Relaxed crystal structures

KRhO2 (P63/mmc), relaxed in r2SCAN:
{"group": "P6_3/mmc", "cell": {"a": 3.191, "c": 11.395}, "sites": [["K", "2d", "1/3", "2/3", 0.75], ["Rh", "2a", 0, 0, 0], ["O", "4f", "1/3", "2/3", 0.0851]]}

LuHf2Rh2Sb3 (Imm2), relaxed in r2SCAN:
{"group": "Imm2", "cell": {"a": 4.352, "b": 13.285, "c": 6.232}, "sites": [["Lu", "2a", 0, 0, 0.01], ["Hf", "4d", 0, 0.3388, -0.029], ["Sb", "2a", 0, 0, 0.49], ["Sb", "4d", 0, 0.335, 0.483], ["Rh", "4d", 0, 0.1717, 0.7284]]}

LuHf2Rh2Sb3 (P3m1), relaxed in r2SCAN:
{"group": "P3m1", "cell": {"a": 4.388, "c": 10.829}, "sites": [["Lu", "1a", 0, 0, 0.99], ["Hf", "1c", "2/3", "1/3", 0.3327], ["Hf", "1b", "1/3", "2/3", 0.6748], ["Sb", "1a", 0, 0, 0.5014], ["Sb", "1c", "2/3", "1/3", 0.8333], ["Sb", "1b", "1/3", "2/3", 0.1592], ["Rh", "1a", 0, 0, 0.254], ["Rh", "1c", "2/3", "1/3", 0.5829]]}

KNaRh2O4 (P2/m), relaxed in r2SCAN:
{"group": "P2/m", "cell": {"a": 5.482, "b": 3.16, "c": 5.759, "beta": 108.68}, "sites": [["K", "1f", 0, 0.5, 0.5], ["Na", "1g", 0.5, 0, 0.5], ["Rh", "1a", 0, 0, 0], ["Rh", "1e", 0.5, 0.5, 0], ["O", "2m", 0.2784, 0, 0.8217], ["O", "2n", 0.7651, 0.5, 0.8142]]}

NaAgRh2O4 (P2/m), relaxed in r2SCAN:
{"group": "P2/m", "cell": {"a": 5.409, "b": 3.116, "c": 5.663, "beta": 107.66}, "sites": [["Ag", "1f", 0, 0.5, 0.5], ["Na", "1g", 0.5, 0, 0.5], ["Rh", "1a", 0, 0, 0], ["Rh", "1e", 0.5, 0.5, 0], ["O", "2m", 0.274, 0, 0.8127], ["O", "2n", 0.7717, 0.5, 0.8073]]}

Th3OsRhSb3 (P3m1), relaxed in r2SCAN:
{"group": "P3m1", "cell": {"a": 4.653, "c": 11.796}, "sites": [["Th", "1a", 0, 0, 0], ["Th", "1c", "2/3", "1/3", 0.3366], ["Th", "1b", "1/3", "2/3", 0.6563], ["Sb", "1a", 0, 0, 0.5044], ["Sb", "1c", "2/3", "1/3", 0.8273], ["Sb", "1b", "1/3", "2/3", 0.1713], ["Os", "1a", 0, 0, 0.2189], ["Rh", "1a", 0, 0, 0.7637]]}

Th3Rh2SnSb2 (P3m1), relaxed in r2SCAN:
{"group": "P3m1", "cell": {"a": 4.705, "c": 11.449}, "sites": [["Th", "1a", 0, 0, 0.005], ["Th", "1c", "2/3", "1/3", 0.3475], ["Th", "1b", "1/3", "2/3", 0.6849], ["Sn", "1a", 0, 0, 0.517], ["Sb", "1c", "2/3", "1/3", 0.8524], ["Sb", "1b", "1/3", "2/3", 0.173], ["Rh", "1a", 0, 0, 0.247], ["Rh", "1c", "2/3", "1/3", 0.5875]]}
